Relaxed point defects in GaTe (C2/m)

Each is one defect in a periodic cell, named by the atoms that it adds and removes. Nearby atoms may have rearranged, and its site needn't be the most stable one. Unless it was free, the lattice is the bulk crystal's, which may come from another functional.

One interstitial Te atom (Ga24Te25, charge +2), relaxed in r2SCAN+rVV10:
49
Lattice="-8.7986 6.1256 0.0635 -2.7106 4.0837 10.1901 8.7986 10.2093 -0.0635" pbc="T T T"
Ga -2.78 5.887 0.758
Ga 6.228 8.193 0.802
Ga -2.804 10.411 0.79
Ga -2.614 2.019 0.851
Te -1.557 8.168 1.593
Te 2.618 10.212 1.638
Te 7.626 10.221 1.748
Te -1.155 12.254 1.736
Te -1.173 4.069 1.785
Te 2.234 6.182 1.821
Te -6.492 8.187 1.846
Te 2.29 14.315 1.794
Ga 4.13 8.031 1.986
Ga -4.81 6.151 2.092
Ga -4.871 10.272 2.058
Ga 4.113 12.439 2.059
Te 0.462 9.259 3.294
Ga -2.309 8.228 4.244
Ga -2.2 12.25 4.212
Ga -2.218 4.085 4.278
Ga -2.258 16.345 4.273
Te -3.929 6.133 4.6
Te -3.969 10.272 4.567
Te 4.844 12.278 4.573
Te -3.929 14.286 4.584
Te 1.217 6.134 5.634
Te 1.218 14.326 5.58
Te -7.573 8.184 5.656
Te 1.264 10.291 5.912
Ga -0.498 12.31 5.943
Ga -0.488 16.379 5.919
Ga -0.472 4.093 5.957
Ga -0.454 8.17 5.997
Ga 2.062 14.313 8.095
Ga -6.799 8.175 8.189
Ga -6.779 12.28 8.225
Te -5.078 6.144 8.422
Te -1.595 8.2 8.423
Te -5.088 10.214 8.368
Te -1.615 12.287 8.393
Te 3.762 12.288 8.375
Te -5.056 14.314 8.397
Te -1.586 16.394 8.38
Te -10.353 10.239 8.472
Ga 2.089 10.239 8.465
Ga -0.129 14.324 9.152
Ga -0.103 18.396 9.338
Ga -0.185 10.244 9.379
Ga -8.9 12.264 9.4

One interstitial Te atom (Ga24Te25, charge +4), relaxed in r2SCAN+rVV10:
49
Lattice="-8.7986 6.1256 0.0635 -2.7106 4.0837 10.1901 8.7986 10.2093 -0.0635" pbc="T T T"
Ga -2.265 2.079 0.741
Ga -2.543 6.117 0.83
Ga 6.251 8.188 0.857
Ga -2.675 10.109 0.901
Te 2.666 10.278 1.576
Te 2.563 14.249 1.631
Te -0.999 4.144 1.762
Te 2.342 6.123 1.825
Te -6.447 8.127 1.812
Te -1.154 8.162 1.835
Ga 4.42 12.309 1.799
Te -1.045 16.29 1.806
Te -1.315 12.182 1.963
Ga -4.638 6.21 2.077
Ga 4.113 8.049 2.099
Ga -4.807 10.201 2.137
Te 1.557 12.229 3.61
Ga -2.14 4.13 4.197
Ga -2.259 16.304 4.19
Ga -2.31 8.172 4.261
Ga -2.431 12.223 4.423
Te 4.951 12.297 4.444
Te -3.937 6.078 4.597
Te -4.065 10.153 4.663
Te -4.016 14.362 4.69
Te 1.263 6.157 5.576
Te -7.511 8.141 5.604
Te 1.062 10.222 5.764
Te 1.032 14.206 5.802
Ga -0.399 4.082 5.898
Ga -0.594 8.025 5.943
Ga -0.551 16.489 5.882
Ga -0.754 12.197 6.154
Ga -6.684 8.154 8.141
Ga -6.795 12.238 8.195
Te -4.939 6.131 8.307
Ga 2.028 10.264 8.306
Ga 2.174 14.312 8.258
Te -1.641 16.372 8.335
Te -1.564 8.179 8.438
Te -10.348 10.212 8.394
Te -5.055 10.229 8.398
Te 3.776 12.238 8.42
Te -5.122 14.322 8.484
Te -1.699 12.259 8.612
Ga -0.146 14.326 9.093
Ga -0.084 18.352 9.135
Ga -0.149 10.219 9.382
Ga -8.912 12.233 9.373

One interstitial Te atom (Ga24Te25, charge -2), loosely relaxed in r2SCAN+rVV10:
49
Lattice="-8.7986 6.1256 0.0635 -2.7106 4.0837 10.1901 8.7986 10.2093 -0.0635" pbc="T T T"
Ga -3.058 2.31 0.697
Ga -2.934 6.006 0.81
Ga 6.1 8.104 0.797
Ga -2.703 10.218 0.987
Te 7.401 10.326 1.312
Te -1.325 4.091 1.761
Te -1.364 8.083 1.824
Te -6.534 8.167 1.815
Te 2.26 6.085 1.862
Te -1.249 12.227 1.984
Ga 4.044 8.033 2.084
Te 2.39 10.06 2.106
Ga -4.832 10.184 2.142
Ga -4.882 6.088 2.284
Ga 3.909 12.282 2.263
Te 2.186 14.32 2.279
Ga -2.027 16.301 3.883
Ga -2.181 4.125 4.298
Ga -2.263 8.165 4.333
Ga -2.249 12.264 4.436
Te 5.103 12.179 4.598
Te -3.853 14.367 4.607
Te -3.97 10.221 4.687
Te -3.915 6.117 4.793
Te -7.428 8.234 5.242
Ga -0.101 16.257 5.363
Te 1.295 6.198 5.622
Te 1.208 10.232 5.717
Te 1.487 14.147 5.729
Ga -0.345 4.081 5.905
Ga -0.469 8.19 5.973
Ga -0.452 12.335 6.097
Te -1.982 15.967 7.089
Ga -6.732 8.125 7.851
Ga 2.026 10.237 8.239
Ga -6.675 12.285 8.226
Ga 2.105 14.373 8.293
Te -4.92 6.146 8.378
Te -1.49 8.162 8.447
Te -5.002 10.252 8.426
Te 3.751 12.226 8.385
Te -9.975 10.042 8.503
Te -1.443 12.375 8.586
Te -5.047 14.358 8.556
Ga -0.091 10.223 9.421
Ga -8.781 12.214 9.398
Te -1.285 16.591 9.603
Ga 0.088 14.325 9.683
Ga -8.103 8.315 9.872

One interstitial Te atom (Ga24Te25, charge -4), loosely relaxed in r2SCAN+rVV10:
49
Lattice="-8.7986 6.1256 0.0635 -2.7106 4.0837 10.1901 8.7986 10.2093 -0.0635" pbc="T T T"
Ga -2.998 2.353 0.641
Ga -2.595 6.039 0.824
Ga 5.651 8.608 0.758
Ga -2.671 10.277 0.937
Te 7.42 10.359 1.597
Te 2.365 14.083 1.641
Te -1.237 8.16 1.743
Te -1.363 12.417 1.729
Te -1.062 4.141 1.841
Te -6.405 8.018 1.812
Ga -4.742 5.895 1.927
Te 2.299 6.001 1.947
Ga -4.782 10.105 2.1
Ga 3.822 8.16 2.331
Ga 4.005 11.851 2.296
Te 1.943 9.932 2.596
Ga -2.104 12.232 4.246
Ga -2.145 16.401 4.166
Ga -2.108 4.069 4.271
Ga -2.145 8.121 4.27
Te -3.876 6.081 4.463
Te -3.834 10.186 4.615
Te 5.022 12.276 4.836
Te -3.747 14.291 4.777
Te 1.338 14.287 5.402
Te -7.393 8.223 5.481
Te 1.357 6.172 5.643
Ga -0.301 16.398 5.712
Te 1.383 10.221 5.883
Ga -0.356 12.243 5.948
Ga -0.354 4.102 5.959
Ga -0.366 8.194 5.984
Ga 2.555 14.514 7.73
Te -1.581 16.621 7.941
Te -4.523 6.252 8.037
Ga -6.509 8.032 8.007
Te -1.588 12.089 8.257
Ga -6.65 12.286 8.263
Te -4.985 10.208 8.37
Ga 2.095 10.331 8.402
Te -1.354 8.175 8.477
Te -9.984 10.064 8.493
Te 3.863 12.304 8.468
Te -5.004 14.37 8.522
Ga -8.782 12.165 9.378
Ga 0.512 17.455 9.414
Ga -0.063 10.3 9.495
Te 0.994 14.686 9.773
Ga -1.926 14.456 9.953

One interstitial Te atom (Ga24Te25, charge +1, atomic moments summing to 0.6 μB), relaxed in r2SCAN+rVV10:
49
Lattice="-8.7986 6.1256 0.0635 -2.7106 4.0837 10.1901 8.7986 10.2093 -0.0635" pbc="T T T"
Ga -2.516 2.054 0.822
Ga -2.804 5.836 0.753
Ga 6.233 8.17 0.787
Ga -2.843 10.45 0.8
Te 2.644 10.305 1.62
Te -1.743 8.149 1.651
Te 7.664 10.203 1.718
Te -1.118 4.108 1.805
Te -1.152 12.239 1.763
Te 2.302 14.26 1.757
Te 2.241 6.24 1.85
Te -6.477 8.176 1.877
Ga 4.124 8.12 1.968
Ga 4.196 12.42 1.968
Ga -4.836 6.099 2.084
Ga -4.901 10.312 2.076
Te 0.296 9.135 3.256
Ga -2.217 12.253 4.236
Ga -2.224 16.345 4.239
Ga -2.218 4.093 4.28
Ga -2.401 8.21 4.359
Te 4.878 12.266 4.516
Te -4.011 6.067 4.598
Te -4.024 10.307 4.592
Te -3.92 14.315 4.574
Te 1.235 14.287 5.546
Te -7.564 8.191 5.637
Te 1.186 6.164 5.674
Te 1.213 10.239 5.882
Ga -0.453 16.355 5.888
Ga -0.469 4.101 5.96
Ga -0.552 8.165 6.04
Ga -0.5 12.289 5.957
Ga 2.112 14.32 8.057
Ga -6.772 8.173 8.164
Ga -6.785 12.287 8.252
Te 3.788 12.269 8.348
Te -1.532 16.369 8.348
Te -5.019 6.167 8.379
Te -5.081 10.225 8.374
Ga 2.074 10.255 8.396
Te -1.563 12.318 8.424
Te -5.062 14.319 8.419
Te -1.592 8.217 8.538
Te -10.339 10.24 8.48
Ga -0.026 14.339 9.179
Ga -0.082 18.385 9.313
Ga -0.147 10.263 9.417
Ga -8.903 12.273 9.435

One interstitial Te atom (Ga24Te25, charge +3, atomic moments summing to 0.6 μB), relaxed in r2SCAN+rVV10:
49
Lattice="-8.7986 6.1256 0.0635 -2.7106 4.0837 10.1901 8.7986 10.2093 -0.0635" pbc="T T T"
Ga -2.291 2.06 0.763
Ga -2.554 6.115 0.839
Ga 6.194 8.195 0.82
Ga -2.728 10.132 0.879
Te 2.596 10.297 1.627
Te -1.002 4.137 1.75
Te 2.559 14.232 1.661
Te 2.321 6.132 1.835
Te -6.474 8.102 1.84
Te -1.178 8.185 1.82
Ga 4.402 12.282 1.829
Te -1.037 16.256 1.767
Te -1.343 12.193 1.864
Ga -4.647 6.199 2.086
Ga 4.087 8.076 2.055
Ga -4.831 10.179 2.109
Te 1.537 12.247 3.694
Ga -2.106 4.12 4.197
Ga -2.21 16.292 4.162
Ga -2.314 8.174 4.251
Ga -2.403 12.227 4.336
Te 5.021 12.281 4.438
Te -3.917 6.063 4.603
Te -4.053 10.167 4.64
Te -3.988 14.364 4.64
Te 1.264 6.167 5.6
Te -7.492 8.145 5.623
Te 1.052 10.215 5.786
Te 1.042 14.226 5.833
Ga -0.386 4.09 5.899
Ga -0.608 8.026 5.949
Ga -0.535 16.482 5.872
Ga -0.768 12.213 6.127
Ga -6.682 8.156 8.159
Ga -6.781 12.259 8.214
Te -4.939 6.131 8.323
Ga 2.035 10.259 8.312
Ga 2.171 14.312 8.281
Te -1.619 16.368 8.329
Te -10.326 10.216 8.4
Te -5.05 10.23 8.405
Te 3.778 12.241 8.389
Te -1.557 8.175 8.452
Te -5.101 14.324 8.458
Te -1.693 12.26 8.604
Ga -0.135 14.321 9.139
Ga -0.076 18.35 9.16
Ga -0.14 10.22 9.396
Ga -8.891 12.232 9.4

One interstitial Te atom (Ga24Te25, charge -3, atomic moments summing to 0.6 μB), loosely relaxed in r2SCAN+rVV10:
49
Lattice="-8.7986 6.1256 0.0635 -2.7106 4.0837 10.1901 8.7986 10.2093 -0.0635" pbc="T T T"
Ga -2.815 2.163 0.724
Ga 5.724 8.514 0.73
Ga -2.572 6.09 0.88
Ga -2.675 10.257 0.953
Te 7.514 10.262 1.571
Te 2.401 14.121 1.62
Te -1.348 12.397 1.708
Te -1.094 4.104 1.819
Te -1.183 8.192 1.818
Te 2.297 6.076 1.925
Te -6.426 8.053 1.858
Ga -4.73 5.972 1.969
Ga -4.796 10.145 2.113
Ga 3.872 8.204 2.302
Ga 4.074 12.059 2.276
Te 2.152 10.147 2.528
Ga -2.109 16.371 4.138
Ga -2.107 12.231 4.228
Ga -2.073 4.088 4.29
Ga -2.181 8.14 4.322
Te -3.879 6.073 4.523
Te -3.863 10.216 4.627
Te 5.066 12.271 4.774
Te -3.737 14.301 4.753
Te 1.353 14.261 5.354
Te -7.373 8.209 5.554
Te 1.332 6.174 5.669
Ga -0.276 16.376 5.693
Te 1.348 10.177 5.859
Ga -0.355 12.223 5.918
Ga -0.336 4.093 5.984
Ga -0.417 8.174 6.034
Ga 2.548 14.486 7.68
Te -1.668 16.592 7.869
Ga -6.561 8.021 8.097
Te -4.565 6.241 8.152
Te -1.627 12.069 8.198
Ga -6.7 12.274 8.294
Te -5.035 10.195 8.428
Ga 2.068 10.307 8.376
Te 3.848 12.276 8.409
Te -1.396 8.175 8.522
Te -10.033 10.076 8.498
Te -5.04 14.342 8.533
Ga -8.83 12.166 9.413
Ga 0.369 17.403 9.351
Ga -0.092 10.318 9.465
Te 0.966 14.682 9.67
Ga -1.949 14.448 9.879

Ga in place of one Te atom (Ga25Te23, charge +1), relaxed in r2SCAN+rVV10:
48
Lattice="-8.7986 6.1256 0.0635 -2.7106 4.0837 10.1901 8.7986 10.2093 -0.0635" pbc="T T T"
Ga 6.136 8.34 0.578
Ga -2.628 2.077 0.799
Ga -2.667 6.094 0.899
Ga -2.737 10.121 1.033
Te 7.7 10.25 1.547
Ga 3.974 8.324 1.738
Te 2.216 10.324 1.737
Te 2.294 14.262 1.731
Te -1.15 4.083 1.769
Te 2.298 6.219 1.778
Te -6.424 8.184 1.84
Te -1.244 8.167 1.902
Ga 4.05 12.253 1.934
Ga -4.787 6.09 2.08
Ga -2.074 12.592 2.081
Ga -4.861 10.309 2.273
Ga -2.085 16.313 4.108
Ga -2.193 4.018 4.246
Te -3.634 14.124 4.234
Ga -2.281 8.044 4.381
Ga -2.069 11.758 4.387
Te 4.926 12.146 4.452
Te -3.969 6.003 4.611
Te -4.034 10.074 4.782
Te 1.297 6.14 5.631
Te 1.247 14.256 5.559
Te -7.518 8.171 5.655
Te 1.338 10.115 5.657
Ga -0.421 4.093 5.917
Ga -0.417 16.336 5.862
Ga -0.442 8.147 5.973
Ga -0.331 12.176 6.014
Ga 2.067 14.343 8.103
Ga -6.729 8.203 8.195
Ga 2.093 10.245 8.205
Te 3.785 12.306 8.192
Ga -6.736 12.277 8.258
Te -1.517 16.379 8.306
Te -5.024 6.171 8.367
Te -1.518 8.201 8.425
Te -10.302 10.248 8.439
Te -1.498 12.28 8.412
Te -5.031 10.253 8.477
Te -5.016 14.335 8.619
Ga -0.053 10.222 9.34
Ga -0.06 14.354 9.298
Ga -8.86 8.181 9.352
Ga -8.87 12.273 9.392

Ga in place of one Te atom (Ga25Te23, charge +3), loosely relaxed in r2SCAN+rVV10:
48
Lattice="-8.7986 6.1256 0.0635 -2.7106 4.0837 10.1901 8.7986 10.2093 -0.0635" pbc="T T T"
Ga 5.909 8.569 0.565
Ga -2.979 9.878 0.724
Ga -2.595 2.093 0.795
Ga -2.712 6 0.852
Te 7.647 10.168 1.647
Te 2.447 10.228 1.677
Te 2.287 14.219 1.726
Te -1.135 4.083 1.791
Te 2.249 6.141 1.752
Te -6.492 8.138 1.85
Te -1.288 8.205 1.853
Ga 4.008 8.049 2.008
Ga 4.114 12.317 1.972
Ga -4.821 6.08 2.09
Ga -4.904 10.245 2.161
Ga -0.109 10.941 2.92
Ga -2.171 16.375 4.201
Ga -2.206 4.083 4.263
Ga -2.349 8.104 4.337
Te 4.889 12.247 4.496
Te -3.928 14.351 4.549
Te -3.999 6.06 4.604
Ga -2.365 12.221 4.648
Te -4.038 10.192 4.657
Te 1.168 10.183 5.542
Te 1.289 14.32 5.536
Te 1.251 6.171 5.615
Te -7.515 8.215 5.63
Ga -0.441 4.113 5.93
Ga -0.413 16.395 5.871
Ga -0.544 8.12 5.959
Ga -0.35 12.317 6.028
Ga 2.104 14.399 8.063
Ga -6.73 8.213 8.168
Ga 2.058 10.273 8.186
Ga -6.757 12.267 8.216
Te 3.799 12.279 8.254
Te -1.515 16.391 8.316
Te -4.992 6.188 8.367
Te -1.56 8.192 8.428
Te -5.027 10.263 8.44
Te -1.534 12.317 8.411
Te -5.009 14.364 8.439
Te -10.315 10.245 8.453
Ga -0.05 14.368 9.208
Ga -8.85 8.193 9.348
Ga -0.12 10.221 9.288
Ga -8.883 12.266 9.402

Ga in place of one Te atom (Ga25Te23, charge -3), loosely relaxed in r2SCAN+rVV10:
48
Lattice="-8.7986 6.1256 0.0635 -2.7106 4.0837 10.1901 8.7986 10.2093 -0.0635" pbc="T T T"
Ga -2.562 6.141 0.842
Ga -2.611 2.017 0.855
Ga 5.952 8.17 0.877
Ga -2.857 10.182 0.933
Te -1.131 4.045 1.735
Te -1.113 8.172 1.727
Te 7.627 10.173 1.72
Te -1.231 12.24 1.728
Te 2.412 14.284 1.734
Te -6.4 8.132 1.793
Te 2.363 10.205 1.762
Ga 4.057 12.187 1.946
Ga -4.701 6.145 1.992
Ga 3.743 7.75 1.972
Ga -5.08 10.629 2.017
Ga 1.776 6.136 2.075
Ga -2.167 4.075 4.214
Ga -2.135 8.191 4.197
Ga -2.196 12.249 4.204
Ga -2.214 16.293 4.234
Te -3.848 6.135 4.532
Te -3.856 10.192 4.529
Te 4.916 12.262 4.487
Te -3.906 14.286 4.548
Te 1.348 6.117 5.563
Te 1.276 10.218 5.615
Te 1.276 14.301 5.587
Te -7.5 8.163 5.651
Ga -0.387 4.112 5.88
Ga -0.395 8.158 5.889
Ga -0.453 12.247 5.898
Ga -0.438 16.34 5.895
Ga 2.055 14.284 8.143
Ga -6.69 8.202 8.195
Ga -6.693 12.306 8.187
Te -1.45 8.171 8.331
Ga 1.843 10.212 8.285
Te -5.03 6.124 8.401
Te -10.259 10.218 8.403
Te -4.983 10.231 8.391
Te 3.695 12.237 8.387
Te -1.467 12.26 8.357
Te -5.074 14.356 8.442
Te -1.489 16.361 8.369
Ga -0.062 14.265 9.332
Ga -8.824 8.166 9.351
Ga -8.815 12.279 9.369
Ga -0.147 10.182 9.819

Ga in place of one Te atom (Ga25Te23, charge +2, atomic moments summing to 0.5 μB), relaxed in r2SCAN+rVV10:
48
Lattice="-8.7986 6.1256 0.0635 -2.7106 4.0837 10.1901 8.7986 10.2093 -0.0635" pbc="T T T"
Ga 6.047 8.295 0.715
Ga -2.588 2.045 0.811
Ga -2.943 10.061 0.797
Ga -2.716 6.038 0.862
Te 7.648 10.131 1.693
Te 2.5 10.181 1.659
Te 2.308 14.204 1.731
Te -1.156 4.087 1.783
Te 2.235 6.148 1.764
Te -6.491 8.14 1.841
Te -1.295 8.278 1.864
Ga 4.122 12.276 1.975
Ga -4.823 6.087 2.102
Ga 4.049 8.011 2.074
Ga -4.914 10.255 2.204
Ga -0.108 11.071 2.737
Ga -2.254 12.257 4.216
Ga -2.2 16.343 4.235
Ga -2.21 4.073 4.259
Ga -2.346 8.148 4.347
Te 4.876 12.24 4.508
Te -3.98 6.076 4.607
Te -3.924 14.314 4.618
Te -3.984 10.256 4.668
Te 1.153 10.226 5.53
Te 1.265 14.32 5.54
Te 1.231 6.175 5.613
Te -7.534 8.214 5.657
Ga -0.457 4.114 5.942
Ga -0.475 12.335 5.93
Ga -0.427 16.387 5.891
Ga -0.529 8.154 5.958
Ga 2.029 10.268 8.143
Ga 2.08 14.376 8.075
Ga -6.72 8.21 8.189
Ga -6.766 12.276 8.216
Te 3.762 12.271 8.315
Te -1.53 16.377 8.346
Te -5.002 6.171 8.383
Te -1.548 8.202 8.432
Te -5.031 10.27 8.449
Te -1.558 12.299 8.387
Te -10.32 10.23 8.472
Te -5.043 14.357 8.455
Ga -0.063 14.334 9.201
Ga -0.113 10.24 9.301
Ga -8.847 8.174 9.35
Ga -8.885 12.265 9.393

Ga in place of one Te atom (Ga25Te23, charge -2, atomic moments summing to 0.5 μB), loosely relaxed in r2SCAN+rVV10:
48
Lattice="-8.7986 6.1256 0.0635 -2.7106 4.0837 10.1901 8.7986 10.2093 -0.0635" pbc="T T T"
Ga -2.538 6.129 0.832
Ga -2.578 2.03 0.865
Ga 5.913 8.15 0.913
Ga -2.82 10.188 0.944
Te -1.072 4.061 1.741
Te -1.113 8.181 1.712
Te 7.587 10.143 1.727
Te 2.404 14.3 1.735
Te -6.416 8.079 1.77
Te 2.346 10.288 1.782
Te -1.263 12.256 1.761
Ga 2.173 6.114 1.856
Ga -4.677 6.118 1.979
Ga 4.086 12.25 1.956
Ga 3.746 7.975 2.111
Ga -5.004 10.41 2.099
Ga -2.144 4.08 4.21
Ga -2.132 8.172 4.182
Ga -2.236 12.25 4.239
Ga -2.222 16.321 4.259
Te -3.838 6.128 4.518
Te 4.917 12.292 4.503
Te -3.858 10.16 4.586
Te -3.921 14.314 4.639
Te 1.357 6.104 5.539
Te -7.494 8.15 5.646
Te 1.266 10.229 5.625
Te 1.26 14.298 5.61
Ga -0.378 8.144 5.848
Ga -0.372 4.098 5.874
Ga -0.47 12.255 5.902
Ga -0.441 16.348 5.91
Ga -6.693 8.187 8.192
Ga -6.705 12.285 8.171
Ga 2.025 14.303 8.169
Te -1.499 8.128 8.267
Ga 1.83 10.212 8.269
Te -1.536 12.294 8.343
Te -5.03 6.111 8.412
Te -10.274 10.204 8.384
Te -4.995 10.224 8.383
Te 3.635 12.232 8.448
Te -1.506 16.368 8.379
Te -5.116 14.365 8.473
Ga -8.837 12.257 9.336
Ga -0.095 14.281 9.344
Ga -8.828 8.168 9.351
Ga -0.27 10.17 9.6

Te in place of one Ga atom (Ga23Te25, charge +1), relaxed in r2SCAN+rVV10:
48
Lattice="-8.7986 6.1256 0.0635 -2.7106 4.0837 10.1901 8.7986 10.2093 -0.0635" pbc="T T T"
Ga -2.636 2.038 0.843
Ga 6.265 8.114 0.835
Ga -2.628 6.11 0.866
Ga -2.547 10.224 0.898
Te -0.823 12.201 1.483
Te 2.395 10.176 1.719
Te -1.163 4.058 1.77
Te 2.392 6.116 1.818
Te -1.139 8.117 1.798
Te -6.448 8.174 1.831
Te 7.629 10.215 1.758
Te 2.347 14.315 1.761
Ga -4.749 6.129 2.041
Ga 4.119 8.152 2.043
Ga 4.04 12.265 1.952
Ga -4.709 10.179 2.059
Te -2.417 12.289 4.105
Ga -2.22 4.077 4.233
Ga -2.178 8.054 4.259
Ga -2.256 16.445 4.273
Te 4.809 12.324 4.503
Te -3.949 6.095 4.582
Te -4.04 9.969 4.692
Te -4.156 14.592 4.751
Te 1.157 14.316 5.542
Te 1.257 6.109 5.609
Te 1.186 10.204 5.576
Te -7.564 8.18 5.669
Ga -0.48 4.093 5.931
Ga -0.502 16.397 5.94
Ga -0.462 8.121 5.965
Ga -0.419 12.259 6.051
Ga 2.02 10.237 8.147
Ga 2.012 14.318 8.107
Ga -6.761 8.182 8.208
Ga -6.766 12.242 8.217
Te -5.069 6.126 8.39
Te -1.536 8.175 8.415
Te -5.054 10.215 8.429
Te -1.595 12.261 8.417
Te 3.709 12.279 8.357
Te -5.095 14.297 8.439
Te -1.569 16.379 8.384
Te -10.35 10.226 8.457
Ga -0.105 14.325 9.279
Ga -0.083 18.394 9.322
Ga -0.086 10.206 9.352
Ga -8.882 12.237 9.39

Te in place of one Ga atom (Ga23Te25, charge +3), relaxed in r2SCAN+rVV10:
48
Lattice="-8.7986 6.1256 0.0635 -2.7106 4.0837 10.1901 8.7986 10.2093 -0.0635" pbc="T T T"
Ga 6.243 8.21 0.818
Ga -2.616 2.064 0.862
Ga -2.63 6.092 0.874
Ga -2.558 10.175 0.886
Te -0.969 12.253 1.586
Te 2.393 10.184 1.71
Te 7.658 10.243 1.736
Te 2.363 14.284 1.74
Te -1.165 4.075 1.811
Te 2.43 6.108 1.758
Te -1.155 8.117 1.805
Te -6.427 8.158 1.798
Ga 4.083 8.17 1.998
Ga 4.061 12.265 1.994
Ga -4.748 6.122 2.086
Ga -4.725 10.171 2.072
Te -2.356 12.251 4.215
Ga -2.247 4.08 4.275
Ga -2.212 8.04 4.268
Ga -2.219 16.484 4.255
Te -3.989 6.093 4.625
Te 4.793 12.295 4.553
Te -4.072 9.984 4.677
Te -4.057 14.521 4.676
Te 1.196 14.344 5.531
Te 1.251 6.113 5.569
Te 1.215 10.169 5.554
Te -7.563 8.19 5.653
Ga -0.48 4.1 5.934
Ga -0.496 16.4 5.95
Ga -0.482 8.11 5.958
Ga -0.282 12.264 6.097
Ga 2.03 10.216 8.123
Ga 2.03 14.346 8.095
Ga -6.767 8.168 8.186
Ga -6.788 12.234 8.171
Te -5.059 6.142 8.425
Te -1.568 8.176 8.407
Te -5.085 10.217 8.448
Te -1.575 12.267 8.366
Te 3.685 12.284 8.368
Te -5.103 14.286 8.442
Te -1.581 16.368 8.428
Te -10.369 10.215 8.454
Ga -0.104 10.186 9.292
Ga -0.094 14.334 9.275
Ga -0.088 18.401 9.308
Ga -8.909 12.237 9.354

Te in place of one Ga atom (Ga23Te25, charge -1), relaxed in r2SCAN+rVV10:
48
Lattice="-8.7986 6.1256 0.0635 -2.7106 4.0837 10.1901 8.7986 10.2093 -0.0635" pbc="T T T"
Ga -2.635 2.048 0.844
Ga -2.614 6.161 0.889
Ga 6.259 8.125 0.855
Ga -2.51 10.305 0.97
Te -0.736 12.318 1.319
Te -1.155 4.08 1.747
Te 2.429 10.154 1.704
Te 2.37 14.325 1.742
Te 2.384 6.141 1.807
Te -6.399 8.194 1.805
Te 7.603 10.235 1.79
Te -1.179 8.165 1.888
Ga 4.042 12.249 1.948
Ga -4.725 6.137 2.062
Ga 4.18 8.103 2.152
Ga -4.679 10.247 2.195
Te -1.977 11.604 3.91
Ga -2.23 4.082 4.207
Ga -2.331 8.274 4.347
Ga -2.388 16.33 4.293
Te 4.821 12.349 4.482
Te -3.918 6.083 4.59
Te -4.336 9.976 4.84
Te -4.193 14.524 4.751
Te 1.135 14.315 5.522
Te 1.19 6.165 5.589
Te -7.58 8.153 5.642
Te 1.313 10.195 5.667
Ga -0.476 4.093 5.886
Ga -0.561 16.382 5.886
Ga -0.497 8.239 5.951
Ga -0.406 12.181 5.962
Ga 1.975 14.329 8.066
Ga -6.779 8.187 8.18
Ga 2.056 10.23 8.194
Ga -6.787 12.28 8.187
Te -5.086 6.133 8.383
Te -1.528 8.208 8.438
Te -10.348 10.233 8.425
Te -5.089 10.235 8.443
Te -1.577 12.258 8.376
Te 3.688 12.311 8.364
Te -1.577 16.378 8.361
Te -5.089 14.285 8.493
Ga -0.119 14.324 9.275
Ga -0.099 18.387 9.298
Ga -0.062 10.242 9.368
Ga -8.887 12.252 9.372

Te in place of one Ga atom (Ga23Te25, charge -3), loosely relaxed in r2SCAN+rVV10:
48
Lattice="-8.7986 6.1256 0.0635 -2.7106 4.0837 10.1901 8.7986 10.2093 -0.0635" pbc="T T T"
Te -3.489 6.33 0.561
Ga 6.174 8.147 0.793
Ga -2.513 9.972 0.839
Ga -2.585 2.164 0.989
Te 2.392 6.071 1.711
Te -1.218 12.205 1.72
Te -6.659 8.284 1.795
Te 2.384 10.19 1.759
Te 7.571 10.172 1.765
Te 2.26 14.219 1.773
Ga 4.045 8.126 1.936
Ga -4.716 10.099 1.858
Te -0.904 8.277 2.011
Ga 4.046 12.271 1.998
Te -1.103 3.956 2.118
Ga -5.116 6.199 2.478
Ga -2.233 8.197 4.238
Ga -2.229 12.181 4.184
Ga -2.288 16.287 4.297
Ga -2.359 4.049 4.367
Te -3.988 10.196 4.391
Te -3.958 14.213 4.548
Te 4.761 12.189 4.577
Te -3.981 6.194 4.847
Te 1.087 6.115 5.495
Te -7.705 8.116 5.525
Te 1.226 10.163 5.614
Te 1.213 14.282 5.628
Ga -0.479 12.222 5.905
Ga -0.567 4.064 5.994
Ga -0.548 8.167 5.964
Ga -0.563 16.283 6.005
Te -4.903 10.187 7.749
Ga -6.616 8.182 7.935
Ga 2.102 10.148 8.14
Ga -6.653 12.129 8.083
Ga 2.062 14.277 8.19
Te -1.539 8.176 8.434
Te -1.505 12.234 8.391
Te 3.778 12.228 8.351
Te -4.987 14.23 8.371
Te -5.017 6.093 8.521
Te -1.413 16.393 8.46
Te -10.187 10.185 8.585
Ga -0.046 10.178 9.281
Ga -0.093 14.319 9.3
Ga -8.727 12.267 9.375
Ga -8.119 8.857 9.706

Te in place of one Ga atom (Ga23Te25, charge -5), loosely relaxed in r2SCAN+rVV10:
48
Lattice="-8.7986 6.1256 0.0635 -2.7106 4.0837 10.1901 8.7986 10.2093 -0.0635" pbc="T T T"
Te -3.626 5.769 0.485
Ga -2.564 10.028 0.733
Ga -3.192 3.026 0.764
Ga 6.155 8.217 0.84
Te 2.362 6.004 1.673
Te -6.532 8.098 1.727
Te 7.355 10.318 1.715
Te -1.291 12.19 1.709
Te -1.046 8.187 1.797
Ga -4.729 10.043 1.815
Te 2.344 10.159 1.832
Ga 4.006 8.083 1.931
Te -1.095 3.902 2.161
Ga 3.876 12.349 2.184
Te 1.857 14.101 2.201
Ga -5.245 5.864 2.47
Ga -2.197 8.135 4.125
Ga -2.249 12.183 4.211
Ga -2.272 16.275 4.248
Te -3.963 10.136 4.337
Ga -2.312 4.018 4.4
Te -3.982 14.202 4.555
Te 4.795 12.177 4.709
Te -3.954 6.124 4.772
Te 1.136 6.069 5.414
Te -7.677 8.107 5.366
Te 1.213 10.193 5.592
Te 1.257 14.311 5.767
Ga -0.527 8.133 5.913
Ga -0.467 12.264 5.924
Ga -0.529 16.307 5.95
Ga -0.518 3.996 6.001
Te -4.577 10.447 7.722
Ga -6.641 8.585 7.896
Ga -6.467 12.195 7.875
Ga 2.097 10.279 8.133
Te -4.986 14.388 8.276
Ga 2.109 14.504 8.303
Te -1.292 7.975 8.417
Te -1.421 12.245 8.432
Te 3.75 12.358 8.403
Te -1.57 16.246 8.374
Te -5.022 6.331 8.562
Te -10.091 10.023 8.574
Ga -0.043 10.104 9.243
Ga -0.048 14.334 9.377
Ga -8.209 11.604 9.499
Ga 0.383 18.087 9.565
